Relaxed surfaces of Ti3N2Ga2 (I4/mmm)

Miller indices refer to the conventional cell with roughly a = 3.0 Å, c = 19.9 Å. A slab's termination, or an adsorbate's site, needn't be the most stable one. Unless it was free, the lattice is the bulk crystal's, which may come from another functional.

A (001) slab (4 Ga, 4 N and 6 Ti atoms), relaxed in r2SCAN with the first 7 atoms held:
14
Lattice="2.9795 0 0 0 2.9795 0 0 0 32.1298" pbc="T T F"
N 0 0 12.812
Ti 1.49 1.49 12.933
Ti 0 0 14.898
N 1.49 1.49 15.018
Ga 1.49 1.49 17.111
Ti 0 0 18.796
Ga 1.49 1.49 20.48
Ga 0 0 7.35
Ti 1.49 1.49 9.022
Ga 0 0 10.704
N 1.49 1.49 22.578
Ti 0 0 22.683
Ti 1.49 1.49 24.627
N 0 0 24.775

A (001) slab (2 Ga, 2 N and 3 Ti atoms), relaxed in RPBE with the first 3 atoms held:
7
Lattice="3.0085 0 0 0 3.0085 0 0 0 22.5472" pbc="T T F"
Ga 0 0 6.1
Ti 1.504 1.504 7.834
Ga 0 0 9.544
N 0 0 11.73
Ti 1.504 1.504 11.851
Ti 0 0 13.807
N 1.504 1.504 13.972

A (001) slab with CO added as an adsorbate (1 C, 8 Ga, 8 N, 1 O and 12 Ti atoms), relaxed in RPBE with the first 12 atoms held:
30
Lattice="6.017 0 0 0 6.017 0 0 0 22.5472" pbc="T T F"
Ga 0 0 6.1
Ga 3.008 0 6.1
Ga 0 3.008 6.1
Ga 3.008 3.008 6.1
Ti 1.504 1.504 7.834
Ti 4.513 1.504 7.834
Ti 1.504 4.513 7.834
Ti 4.513 4.513 7.834
Ga 0 0 9.544
Ga 3.008 0 9.544
Ga 0 3.008 9.544
Ga 3.008 3.008 9.544
N 3 0.007 11.725
N 6.009 0.007 11.689
N 3 3.016 11.729
N 6.009 3.016 11.725
Ti 1.47 1.487 11.842
Ti 4.529 1.487 11.842
Ti 1.471 4.545 11.842
Ti 4.529 4.545 11.843
Ti 2.999 0.009 13.791
Ti 2.999 3.017 13.777
Ti 6.008 3.017 13.792
Ti 6.008 0.009 13.919
N 1.517 1.535 13.918
N 4.48 1.536 13.917
N 1.517 4.499 13.918
N 4.48 4.498 13.918
C 0.001 6.015 16.07
O 0.009 6.008 17.227

A (001) slab with CO added as an adsorbate (1 C, 8 Ga, 8 N, 1 O and 12 Ti atoms), relaxed in RPBE with the first 20 atoms held:
30
Lattice="6.017 0 0 0 6.017 0 0 0 22.5472" pbc="T T F"
N 1.504 1.504 6.09
N 4.513 1.504 6.09
N 1.504 4.513 6.09
N 4.513 4.513 6.09
Ti 0 0 6.257
Ti 3.008 0 6.257
Ti 0 3.008 6.257
Ti 3.008 3.008 6.257
Ti 1.504 1.504 8.21
Ti 4.513 1.504 8.21
Ti 1.504 4.513 8.21
Ti 4.513 4.513 8.21
N 0 0 8.338
N 3.008 0 8.338
N 0 3.008 8.338
N 3.008 3.008 8.338
Ga 0 0 10.503
Ga 3.008 0 10.503
Ga 0 3.008 10.503
Ga 3.008 3.008 10.503
Ti 1.492 1.517 12.214
Ti 4.526 1.517 12.214
Ti 1.492 4.5 12.214
Ti 4.526 4.5 12.215
Ga 0 0 13.947
Ga 3.009 0 13.931
Ga 3.009 3.008 13.947
Ga 0 3.008 14.021
C 0.006 3.005 16.06
O 0.01 3.003 17.215
